Relaxed structures: I4/mmm NbGa3(101) on P6422 TaSi2(10-11)

6 cells of NbGa3(101) on 3 of TaSi2(10-11), with [11-1] along [1-10-1]; the film is strained by +3.4% and −0.3% in the plane and −0.7% along its normal. The learned potential PET-MAD placed the film on the substrate, for up to three pairs of terminations. DFT then relaxed up to 6 Å on each side of the interface, with the rest of the substrate held and the rest of the film rigid, and the same atoms of each slab alone.

The interface (72 Ga, 24 Nb, 72 Si and 36 Ta atoms), relaxed in r2SCAN+rVV10:
204
Lattice="-7.1508 -7.7447 0 7.1508 -7.7447 0 0 0 40.32" pbc="T T F"
Si -3.571 -11.084 6.591
Si 1.196 -11.084 6.591
Si -1.188 -3.34 6.591
Si -2.378 -8.962 6.966
Si 2.389 -8.962 6.966
Si 0.005 -1.218 6.966
Si -1.272 -13.94 7.586
Ta -1.166 -11.361 7.617
Ta 3.602 -11.361 7.617
Si -3.656 -6.195 7.586
Si 1.112 -6.195 7.586
Ta 1.218 -3.616 7.617
Ta -4.783 -8.485 8.115
Ta -0.016 -8.485 8.115
Ta 4.751 -8.485 8.115
Ta 1.166 -13.196 8.72
Ta -1.218 -5.452 8.72
Ta 3.55 -5.452 8.72
Si -3.498 -10.63 8.908
Si 1.27 -10.63 8.908
Si -1.114 -2.886 8.908
Si -0.005 -15.471 9.161
Si -2.388 -7.727 9.161
Si 2.379 -7.727 9.161
Si -1.254 -12.496 9.9
Si -1.25 -9.924 9.857
Si 3.518 -9.924 9.857
Si -3.637 -4.752 9.9
Si 1.13 -4.752 9.9
Si 1.134 -2.179 9.857
Si -4.784 -6.94 10.482
Si -0.017 -6.94 10.482
Si 4.75 -6.94 10.482
Ta -3.567 -9.159 11.033
Ta 1.2 -9.159 11.033
Ta -1.183 -1.414 11.033
Si 1.247 -11.803 11.051
Si -1.137 -4.058 11.051
Si 3.631 -4.058 11.051
Ta -0.002 -13.99 11.611
Ta -2.386 -6.245 11.611
Ta 2.381 -6.245 11.611
Ta -1.192 -11.046 12.182
Ta 3.575 -11.046 12.182
Si -5.901 -8.447 12.21
Si -1.134 -8.447 12.21
Si 3.633 -8.447 12.21
Ta 1.192 -3.301 12.182
Si -4.767 -5.551 12.708
Si 0 -5.551 12.708
Si 4.767 -5.551 12.708
Si -3.633 -7.748 13.318
Si 1.134 -7.748 13.318
Si 5.902 -7.748 13.318
Si -3.633 -10.295 13.374
Si 1.134 -10.295 13.374
Si -1.249 -2.55 13.374
Si 0 -12.492 13.984
Si -2.384 -4.747 13.984
Si 2.384 -4.747 13.984
Si -1.134 -9.596 14.482
Si 3.633 -9.596 14.482
Ta -5.959 -6.997 14.51
Ta -1.192 -6.997 14.51
Ta 3.575 -6.997 14.51
Si 1.249 -1.852 14.482
Ta -2.381 -11.781 15.094
Ta 2.391 -11.784 15.1
Ta -0.01 -4.047 15.095
Si -1.142 -13.982 15.714
Ta -3.55 -8.865 15.689
Ta 1.209 -8.868 15.695
Ta 5.966 -8.854 15.687
Si -3.52 -6.245 15.736
Si 1.244 -6.246 15.708
Si -0.011 -11.094 16.232
Si -2.397 -3.362 16.232
Si 2.369 -3.342 16.218
Si 3.496 -5.508 16.743
Si 1.117 -13.235 16.774
Si -5.994 -8.087 16.822
Si -1.265 -5.563 16.838
Si -1.234 -8.129 16.868
Si 3.522 -8.095 16.866
Si 0.029 -2.519 17.523
Si -2.378 -10.291 17.573
Si 2.384 -10.322 17.604
Ta -1.193 -12.544 18.024
Si -3.41 -7.411 18.026
Si 1.257 -7.397 17.965
Si 6.063 -7.342 17.998
Ta -3.597 -4.829 18.032
Ta 1.171 -4.776 18.053
Ta -0.018 -9.607 18.602
Ta 4.804 -9.566 18.578
Ta -4.794 -9.539 18.608
Ta -5.786 -6.604 18.98
Ta 3.537 -6.554 19.014
Si -1.177 -4.079 19.05
Ta -1.085 -6.752 19.166
Si 3.529 -3.983 19.165
Si 1.01 -11.807 19.445
Si 0.086 -1.052 19.622
Si 2.412 -8.813 19.719
Si -2.249 -9.329 19.925
Si 1.29 -6.037 20.364
Si 4.889 -7.786 20.55
Ga -3.981 -7.692 20.639
Ga 0.887 -3.388 20.635
Si -2.537 -5.559 20.833
Ga -0.33 -13.803 20.894
Ga 3.879 -10.582 20.961
Ga 0.26 -8.645 21.084
Ga 4.141 -5.033 21.259
Nb 2.256 -12.859 21.506
Nb -0.655 -11.233 21.819
Nb -4.002 -10.156 21.843
Nb -0.851 -1.303 22.023
Nb 2.841 -7.49 22.093
Nb -0.465 -6.285 22.175
Ga 1.808 -10.234 22.633
Ga -1.728 -8.769 22.744
Ga -5.408 -7.686 22.736
Ga -1.441 -3.838 22.725
Ga 1.911 -4.957 22.789
Ga 5.34 -6.483 23.024
Ga -2.853 -6.301 23.415
Ga 0.665 -12.858 23.59
Ga 4.227 -9.243 23.595
Ga 0.943 -2.529 23.556
Ga -2.657 -11.476 23.669
Ga 0.838 -7.784 23.772
Ga 3.318 -11.638 24.47
Ga -0.214 -10.249 24.474
Ga -3.746 -8.919 24.461
Ga 6.96 -7.74 24.553
Ga 3.304 -6.371 24.594
Ga -0.116 -5.088 24.584
Nb -4.827 -6.425 25.315
Nb -1.23 -12.879 25.417
Nb 2.353 -9.049 25.431
Nb -1.243 -7.657 25.396
Nb 2.407 -3.8 25.404
Nb -1.203 -2.564 25.362
Ga 1.312 -11.626 26.207
Ga -2.252 -10.302 26.239
Ga -5.796 -9.048 26.233
Ga 4.892 -7.772 26.228
Ga -2.25 -5.165 26.212
Ga 1.318 -6.463 26.289
Ga 0.291 -14.237 27.105
Ga 3.867 -10.364 27.105
Ga 0.291 -9.073 27.105
Ga -3.284 -7.783 27.105
Ga 3.867 -5.201 27.105
Ga 0.291 -3.91 27.105
Ga -0.75 -11.686 27.961
Ga -4.326 -10.395 27.961
Ga 2.825 -7.814 27.961
Ga -0.75 -6.523 27.961
Ga -4.326 -5.232 27.961
Ga -0.75 -1.36 27.961
Nb 1.794 -10.437 28.827
Nb -1.782 -9.146 28.827
Nb -5.357 -7.856 28.827
Nb 5.369 -6.565 28.827
Nb 1.794 -5.274 28.827
Nb -1.782 -3.983 28.827
Ga 0.768 -13.061 29.697
Ga -2.807 -11.77 29.697
Ga 4.343 -9.188 29.697
Ga 0.768 -7.898 29.697
Ga -2.807 -6.607 29.697
Ga 0.768 -2.734 29.697
Ga 3.298 -11.818 30.572
Ga -0.277 -10.527 30.572
Ga -3.852 -9.236 30.572
Ga 6.874 -7.946 30.572
Ga 3.298 -6.655 30.572
Ga -0.277 -5.364 30.572
Ga -1.318 -13.154 31.357
Ga 2.257 -9.282 31.357
Ga -1.318 -7.991 31.357
Ga -4.893 -6.701 31.357
Ga 2.257 -4.119 31.357
Ga -1.318 -2.828 31.357
Nb 1.234 -11.882 32.277
Nb -2.341 -10.591 32.277
Nb 4.81 -8.01 32.277
Nb 1.234 -6.719 32.277
Nb -2.341 -5.428 32.277
Nb 1.234 -1.556 32.277
Ga 0.17 -14.654 33.252
Ga 3.746 -10.782 33.252
Ga 0.17 -9.491 33.252
Ga -3.405 -8.2 33.252
Ga 3.746 -5.619 33.252
Ga 0.17 -4.328 33.252
Ga -1.008 -12.409 33.868
Ga 2.568 -8.537 33.868
Ga -1.008 -7.246 33.868
Ga -4.583 -5.956 33.868
Ga 2.568 -3.374 33.868
Ga -1.008 -2.083 33.868

The strained slab of I4/mmm NbGa3(101) alone (72 Ga and 24 Nb atoms), relaxed in r2SCAN+rVV10:
96
Lattice="-7.1508 -7.7447 0 7.1508 -7.7447 0 0 0 25.92" pbc="T T F"
Ga 0.4 -8.668 6.649
Ga -3.188 -7.365 6.641
Ga 0.356 -13.885 6.674
Ga 3.997 -9.963 6.652
Ga 3.93 -4.877 6.684
Ga 0.375 -3.581 6.681
Nb -0.709 -11.526 7.571
Nb -4.29 -10.242 7.574
Nb 2.866 -7.631 7.575
Nb -0.708 -6.341 7.573
Nb -4.291 -5.065 7.578
Nb -0.702 -1.192 7.576
Ga 1.8 -10.338 7.898
Ga -1.795 -9.055 7.866
Ga -5.345 -7.757 7.959
Ga 5.372 -6.457 8.042
Ga -1.793 -3.869 8.008
Ga 1.797 -5.158 8.071
Ga 0.794 -12.925 9.184
Ga -2.774 -11.62 9.185
Ga 4.361 -9.057 9.175
Ga 0.782 -7.783 9.172
Ga -2.787 -6.497 9.171
Ga 0.791 -2.595 9.186
Ga 3.361 -11.488 9.97
Ga -0.206 -10.199 9.953
Ga -3.769 -8.918 9.965
Ga 6.962 -7.626 9.98
Ga 3.38 -6.332 9.992
Ga -0.212 -5.04 9.988
Nb -1.198 -12.808 10.953
Nb 2.383 -8.922 10.958
Nb -1.191 -7.631 10.959
Nb -4.769 -6.351 10.952
Nb 2.377 -3.771 10.953
Nb -1.2 -2.474 10.954
Ga 1.342 -11.533 11.708
Ga -2.223 -10.244 11.709
Ga -5.797 -8.96 11.713
Ga 4.925 -7.67 11.716
Ga 1.342 -6.378 11.713
Ga -2.238 -5.083 11.711
Ga 0.31 -14.171 12.633
Ga 3.885 -10.299 12.633
Ga 0.31 -9.008 12.633
Ga -3.265 -7.717 12.633
Ga 3.885 -5.136 12.633
Ga 0.31 -3.845 12.633
Ga -0.732 -11.621 13.489
Ga -4.307 -10.33 13.489
Ga 2.844 -7.748 13.489
Ga -0.732 -6.458 13.489
Ga -4.307 -5.167 13.489
Ga -0.732 -1.295 13.489
Nb 1.813 -10.372 14.355
Nb -1.763 -9.081 14.355
Nb -5.338 -7.79 14.355
Nb 5.388 -6.5 14.355
Nb 1.813 -5.209 14.355
Nb -1.763 -3.918 14.355
Ga 0.787 -12.995 15.225
Ga -2.789 -11.705 15.225
Ga 4.362 -9.123 15.225
Ga 0.787 -7.832 15.225
Ga -2.789 -6.541 15.225
Ga 0.787 -2.669 15.225
Ga 3.317 -11.753 16.1
Ga -0.258 -10.462 16.1
Ga -3.834 -9.171 16.1
Ga 6.893 -7.88 16.1
Ga 3.317 -6.59 16.1
Ga -0.258 -5.299 16.1
Ga -1.299 -13.089 16.885
Ga 2.276 -9.217 16.885
Ga -1.299 -7.926 16.885
Ga -4.875 -6.635 16.885
Ga 2.276 -4.054 16.885
Ga -1.299 -2.763 16.885
Nb 1.253 -11.817 17.805
Nb -2.322 -10.526 17.805
Nb 4.828 -7.944 17.805
Nb 1.253 -6.654 17.805
Nb -2.322 -5.363 17.805
Nb 1.253 -1.491 17.805
Ga 0.189 -14.589 18.78
Ga 3.765 -10.717 18.78
Ga 0.189 -9.426 18.78
Ga -3.386 -8.135 18.78
Ga 3.765 -5.554 18.78
Ga 0.189 -4.263 18.78
Ga -0.989 -12.344 19.396
Ga 2.586 -8.472 19.396
Ga -0.989 -7.181 19.396
Ga -4.564 -5.89 19.396
Ga 2.586 -3.309 19.396
Ga -0.989 -2.018 19.396

The interface (72 Ga, 24 Nb, 72 Si and 36 Ta atoms), relaxed in r2SCAN+rVV10:
204
Lattice="-7.1508 -7.7447 0 7.1508 -7.7447 0 0 0 40.32" pbc="T T F"
Si 1.222 -12.018 6.696
Si -5.982 -6.741 6.683
Si -1.215 -6.741 6.683
Si 3.552 -6.741 6.683
Si -1.161 -4.273 6.696
Si 3.606 -4.273 6.696
Si -2.397 -9.13 7.26
Si 2.37 -9.13 7.26
Si -0.013 -1.385 7.26
Si -1.146 -13.997 7.71
Si -3.53 -6.252 7.71
Si 1.237 -6.252 7.71
Ta -1.18 -11.398 7.793
Ta 3.588 -11.398 7.793
Ta 1.204 -3.653 7.793
Ta -4.798 -8.425 8.363
Ta -0.03 -8.425 8.363
Ta 4.737 -8.425 8.363
Si -3.546 -10.652 8.937
Si 1.221 -10.652 8.937
Si -1.162 -2.908 8.937
Ta 1.18 -13.241 9.042
Ta -1.203 -5.497 9.042
Ta 3.564 -5.496 9.042
Si -2.418 -7.753 9.43
Si 2.349 -7.753 9.43
Si 7.116 -7.753 9.43
Si -1.255 -12.505 10.117
Si -1.269 -9.953 10.068
Si 3.498 -9.953 10.068
Si -3.638 -4.761 10.117
Si 1.129 -4.76 10.117
Si 1.114 -2.208 10.068
Si -4.757 -6.973 10.733
Si 0.01 -6.973 10.733
Si 4.777 -6.973 10.733
Si 1.247 -11.784 11.253
Ta -3.582 -9.19 11.274
Ta 1.185 -9.19 11.274
Si -1.136 -4.04 11.253
Si 3.631 -4.04 11.253
Ta -1.198 -1.445 11.274
Ta 0 -13.994 11.837
Ta -2.384 -6.25 11.837
Ta 2.384 -6.25 11.837
Ta -1.192 -11.046 12.42
Ta 3.575 -11.046 12.42
Si -5.901 -8.447 12.448
Si -1.134 -8.447 12.448
Si 3.633 -8.447 12.448
Ta 1.192 -3.301 12.42
Si -4.767 -5.551 12.945
Si 0 -5.551 12.945
Si 4.767 -5.551 12.945
Si -3.633 -10.295 13.612
Si 1.134 -10.295 13.612
Si -3.633 -7.748 13.556
Si 1.134 -7.748 13.556
Si 5.902 -7.748 13.556
Si -1.249 -2.55 13.612
Si 0 -12.492 14.222
Si -2.384 -4.747 14.222
Si 2.384 -4.747 14.222
Si -1.136 -9.607 14.738
Si 3.622 -9.597 14.722
Ta -5.956 -6.992 14.73
Si 1.253 -1.857 14.729
Ta -1.175 -7.008 14.767
Ta 3.578 -6.997 14.753
Ta -2.39 -11.805 15.345
Ta 2.38 -11.803 15.323
Ta -0.004 -4.06 15.323
Ta -3.563 -8.861 15.928
Ta 5.947 -8.851 15.923
Ta 1.182 -8.835 15.938
Si -3.499 -6.246 15.931
Si -1.142 -13.987 15.96
Si 1.254 -6.241 15.982
Si -2.378 -3.384 16.396
Si 2.368 -3.371 16.442
Si -0.031 -11.091 16.493
Si 1.114 -13.27 17.008
Si -6.035 -8.089 17.061
Si 3.516 -8.076 17.105
Si -1.235 -5.575 17.074
Si 3.512 -5.537 17.116
Si -1.23 -8.104 17.151
Si 2.391 -10.326 17.679
Si 0.027 -2.571 17.725
Si -2.394 -10.311 17.785
Si -3.54 -7.355 18.174
Ta -3.569 -4.805 18.207
Ta -1.224 -12.567 18.332
Si 1.28 -7.367 18.348
Si 5.994 -7.356 18.27
Ta 1.204 -4.792 18.257
Ta 4.809 -9.628 18.664
Ta -4.814 -9.566 18.768
Ta -0.026 -9.584 18.94
Ta -5.878 -6.626 19.243
Si -1.17 -4.087 19.263
Si 1.331 -11.744 19.44
Ta 3.634 -6.695 19.493
Ta -1.084 -6.619 19.469
Si 3.383 -4.113 19.55
Si 2.505 -9.129 19.739
Si -2.577 -8.818 19.794
Si 0.012 -1.014 19.844
Ga -1.4 -11.339 20.66
Ga -3.447 -6.158 20.713
Ga 0.833 -3.085 20.809
Ga 0.851 -7.783 21.054
Ga 4.571 -8.989 21.163
Ga 0.808 -12.999 21.434
Nb 2.013 -5.252 21.704
Nb -5.324 -7.841 21.794
Nb 5.516 -6.453 21.83
Nb -1.758 -3.899 21.769
Ga -3.956 -10.35 21.861
Nb 1.735 -10.34 21.882
Nb -1.527 -9.009 21.979
Ga -0.782 -6.363 22.463
Ga 2.997 -7.622 22.629
Ga -0.563 -1.32 22.678
Ga -4.194 -5.068 22.827
Ga -0.623 -11.513 22.966
Ga 4.019 -4.88 23.375
Ga 0.448 -3.851 23.408
Ga 3.922 -10.241 23.477
Ga -3.216 -7.65 23.477
Ga 0.484 -8.846 23.596
Ga 0.32 -14.343 23.654
Ga -5.599 -9.146 24.27
Ga -2.31 -10.215 24.398
Ga 4.988 -7.678 24.4
Ga 1.417 -6.363 24.352
Ga -2.115 -5.115 24.397
Ga 1.435 -11.557 24.509
Nb -1.147 -2.534 25.243
Nb -1.158 -12.835 25.299
Nb 2.465 -8.956 25.299
Nb -1.162 -7.651 25.276
Nb -4.712 -6.379 25.292
Nb 2.41 -3.845 25.306
Ga 3.499 -11.496 26.137
Ga -0.161 -10.192 26.117
Ga -3.713 -8.908 26.128
Ga 7.059 -7.685 26.128
Ga 3.459 -6.339 26.087
Ga -0.101 -5.047 26.108
Ga 0.92 -12.761 26.99
Ga -2.655 -11.47 26.99
Ga 4.496 -8.888 26.99
Ga 0.92 -7.597 26.99
Ga -2.655 -6.307 26.99
Ga 0.92 -2.434 26.99
Ga 1.962 -10.148 27.846
Ga -1.613 -8.857 27.846
Ga -5.189 -7.566 27.846
Ga 5.537 -6.275 27.846
Ga 1.962 -4.985 27.846
Ga -1.613 -3.694 27.846
Nb -0.582 -11.397 28.712
Nb -4.157 -10.106 28.712
Nb 2.993 -7.524 28.712
Nb -0.582 -6.233 28.712
Nb -4.157 -4.943 28.712
Nb -0.582 -1.07 28.712
Ga 0.444 -13.936 29.581
Ga 4.019 -10.064 29.581
Ga 0.444 -8.773 29.581
Ga -3.132 -7.482 29.581
Ga 4.019 -4.901 29.581
Ga 0.444 -3.61 29.581
Ga 1.489 -11.307 30.456
Ga -2.087 -10.016 30.456
Ga -5.662 -8.725 30.456
Ga 5.064 -7.434 30.456
Ga 1.489 -6.144 30.456
Ga -2.087 -4.853 30.456
Ga -1.046 -12.552 31.242
Ga 2.53 -8.679 31.242
Ga -1.046 -7.389 31.242
Ga -4.621 -6.098 31.242
Ga 2.53 -3.516 31.242
Ga -1.046 -2.225 31.242
Nb -0.023 -15.115 32.161
Nb 3.553 -11.242 32.161
Nb -0.023 -9.952 32.161
Nb -3.598 -8.661 32.161
Nb 3.553 -6.079 32.161
Nb -0.023 -4.789 32.161
Ga 1.041 -12.343 33.137
Ga -2.534 -11.052 33.137
Ga 4.617 -8.47 33.137
Ga 1.041 -7.179 33.137
Ga -2.534 -5.889 33.137
Ga 1.041 -2.016 33.137
Ga -1.356 -13.297 33.752
Ga 2.219 -9.424 33.752
Ga -1.356 -8.134 33.752
Ga -4.931 -6.843 33.752
Ga 2.219 -4.261 33.752
Ga -1.356 -2.97 33.752

The interface (72 Ga, 24 Nb, 72 Si and 36 Ta atoms), relaxed in r2SCAN+rVV10:
204
Lattice="-7.1508 -7.7447 0 7.1508 -7.7447 0 0 0 40.32" pbc="T T F"
Si 0.037 -11.385 6.587
Si -2.347 -3.641 6.587
Si 2.42 -3.641 6.587
Si -6.046 -8.401 7.101
Si -1.279 -8.401 7.101
Si 3.488 -8.401 7.101
Ta 1.237 -13.605 7.223
Ta -1.147 -5.861 7.223
Ta 3.62 -5.861 7.223
Ta -2.388 -10.668 7.697
Ta 2.379 -10.667 7.697
Ta -0.004 -2.923 7.697
Si -1.134 -12.874 8.106
Si -3.518 -5.129 8.106
Si 1.25 -5.129 8.106
Ta -3.588 -7.679 8.278
Ta 1.18 -7.679 8.278
Ta 5.947 -7.679 8.278
Si -4.776 -9.952 8.644
Si -0.009 -9.952 8.644
Si 4.758 -9.952 8.644
Si 1.12 -12.142 9.399
Si -1.263 -4.397 9.399
Si 3.504 -4.397 9.399
Si -6.011 -6.967 9.457
Si -1.244 -6.967 9.457
Si 3.524 -6.967 9.457
Si -2.394 -9.156 10.026
Si 2.373 -9.156 10.026
Si -0.011 -1.412 10.026
Si -1.136 -13.975 10.528
Ta -1.194 -11.375 10.532
Ta 3.573 -11.375 10.532
Si -3.52 -6.23 10.528
Si 1.247 -6.23 10.528
Ta 1.19 -3.63 10.532
Ta -4.764 -8.447 11.138
Ta 0.003 -8.447 11.138
Ta 4.771 -8.447 11.138
Ta 1.194 -13.243 11.73
Si -3.525 -10.649 11.733
Si 1.242 -10.649 11.733
Ta -1.189 -5.498 11.73
Ta 3.578 -5.498 11.73
Si -1.142 -2.905 11.733
Si -2.384 -7.752 12.217
Si 2.384 -7.752 12.217
Si 0 -0.008 12.217
Si -1.249 -9.949 12.827
Si 3.518 -9.949 12.827
Si 1.134 -2.205 12.827
Si -1.249 -12.495 12.884
Si -3.633 -4.751 12.884
Si 1.134 -4.751 12.884
Si -4.767 -6.948 13.494
Si 0 -6.948 13.494
Si 4.767 -6.948 13.494
Si 1.249 -11.797 13.992
Ta -3.575 -9.198 14.02
Ta 1.192 -9.198 14.02
Si -1.134 -4.053 13.992
Si 3.633 -4.053 13.992
Ta -1.192 -1.453 14.02
Ta -0.009 -14.01 14.607
Ta -2.38 -6.255 14.576
Ta 2.386 -6.265 14.595
Ta -1.208 -11.063 15.198
Ta 3.562 -11.027 15.211
Si -5.906 -8.461 15.229
Si -1.136 -8.465 15.2
Ta 1.193 -3.32 15.228
Si 3.65 -8.425 15.265
Si 0.014 -5.563 15.66
Si 4.75 -5.575 15.733
Si -4.764 -5.541 15.689
Si 1.138 -7.765 16.332
Si -3.646 -7.722 16.3
Si -3.629 -10.279 16.393
Si 1.111 -10.29 16.374
Si 5.897 -7.743 16.383
Si -1.238 -2.534 16.387
Si -0.021 -12.523 16.983
Si -2.394 -4.745 16.977
Si 2.394 -4.739 17.078
Ta -1.198 -6.979 17.406
Si -1.155 -9.613 17.52
Ta -5.946 -6.964 17.479
Si 3.636 -9.574 17.584
Ta 3.637 -6.967 17.642
Si 1.252 -1.866 17.594
Ta 2.355 -11.781 18.018
Ta -0.052 -4.103 18.03
Ta -2.39 -11.847 18.069
Si 1.13 -6.32 18.453
Ta -3.545 -8.78 18.603
Si -3.527 -6.201 18.612
Ta 1.241 -8.895 18.74
Ta 6.012 -8.871 18.716
Si -1.112 -14.016 18.857
Si -0.036 -11.212 19.135
Si -2.377 -3.37 19.255
Si 2.49 -3.284 19.351
Si -1.124 -8.242 19.62
Si 1.179 -13.205 19.845
Si -5.735 -7.851 19.837
Si -1.601 -5.955 19.895
Si 3.679 -8.56 20.026
Si 3.784 -5.192 20.188
Ga 2.015 -6.706 20.638
Ga -0.13 -4.073 20.673
Ga 2.862 -11.4 20.867
Ga 6.408 -7.641 21.128
Nb -1.105 -12.607 21.238
Ga -0.277 -9.976 21.171
Ga -4.155 -9.146 21.212
Nb -1.855 -2.334 21.83
Nb 2.052 -8.964 22.029
Nb -1.773 -7.753 21.979
Nb 2.093 -3.908 21.999
Nb -5.352 -6.465 22.085
Ga -2.73 -5.177 22.474
Ga -2.517 -10.413 22.669
Ga 1.026 -11.584 22.794
Ga 4.411 -7.746 22.849
Ga 0.873 -6.43 22.826
Ga 0.878 -1.351 22.753
Ga 3.613 -5.273 23.539
Ga -0.219 -3.933 23.456
Ga -0.276 -14.132 23.587
Ga -0.105 -8.974 23.65
Ga 3.449 -10.428 23.667
Ga -3.762 -7.835 23.66
Ga -1.227 -6.433 24.425
Ga -1.112 -11.639 24.488
Ga 2.391 -7.762 24.528
Ga -4.677 -5.224 24.488
Ga 2.445 -2.668 24.478
Ga -1.168 -1.349 24.484
Nb -2.174 -9.14 25.349
Nb 1.369 -5.223 25.341
Nb 1.379 -10.391 25.371
Nb -5.811 -7.82 25.35
Nb 4.962 -6.539 25.4
Nb -2.174 -3.959 25.368
Ga 0.378 -13.025 26.204
Ga -3.213 -11.743 26.193
Ga 3.934 -9.157 26.203
Ga 0.338 -7.841 26.223
Ga -3.206 -6.579 26.208
Ga 0.356 -2.706 26.18
Ga 2.898 -11.768 27.072
Ga -0.677 -10.477 27.072
Ga -4.252 -9.186 27.072
Ga 6.474 -7.895 27.072
Ga 2.898 -6.605 27.072
Ga -0.677 -5.314 27.072
Ga -1.719 -13.09 27.928
Ga 1.857 -9.217 27.928
Ga -1.719 -7.927 27.928
Ga -5.294 -6.636 27.928
Ga 1.857 -4.054 27.928
Ga -1.719 -2.763 27.928
Nb 0.826 -11.841 28.794
Nb -2.75 -10.55 28.794
Nb 4.401 -7.968 28.794
Nb 0.826 -6.678 28.794
Nb -2.75 -5.387 28.794
Nb 0.826 -1.514 28.794
Ga -0.2 -14.464 29.664
Ga 3.375 -10.592 29.664
Ga -0.2 -9.301 29.664
Ga -3.776 -8.01 29.664
Ga 3.375 -5.429 29.664
Ga -0.2 -4.138 29.664
Ga -1.245 -11.931 30.539
Ga 2.33 -8.058 30.539
Ga -1.245 -6.768 30.539
Ga -4.821 -5.477 30.539
Ga 2.33 -2.895 30.539
Ga -1.245 -1.605 30.539
Ga 1.289 -10.686 31.325
Ga -2.286 -9.395 31.325
Ga -5.862 -8.104 31.325
Ga 4.865 -6.813 31.325
Ga 1.289 -5.523 31.325
Ga -2.286 -4.232 31.325
Nb 0.266 -13.286 32.244
Nb 3.841 -9.413 32.244
Nb 0.266 -8.123 32.244
Nb -3.309 -6.832 32.244
Nb 3.841 -4.25 32.244
Nb 0.266 -2.959 32.244
Ga 2.778 -12.186 33.219
Ga -0.798 -10.895 33.219
Ga -4.373 -9.604 33.219
Ga 6.353 -8.313 33.219
Ga 2.778 -7.022 33.219
Ga -0.798 -5.732 33.219
Ga 1.599 -9.941 33.835
Ga -1.976 -8.65 33.835
Ga -5.551 -7.359 33.835
Ga 5.175 -6.068 33.835
Ga 1.599 -4.778 33.835
Ga -1.976 -3.487 33.835
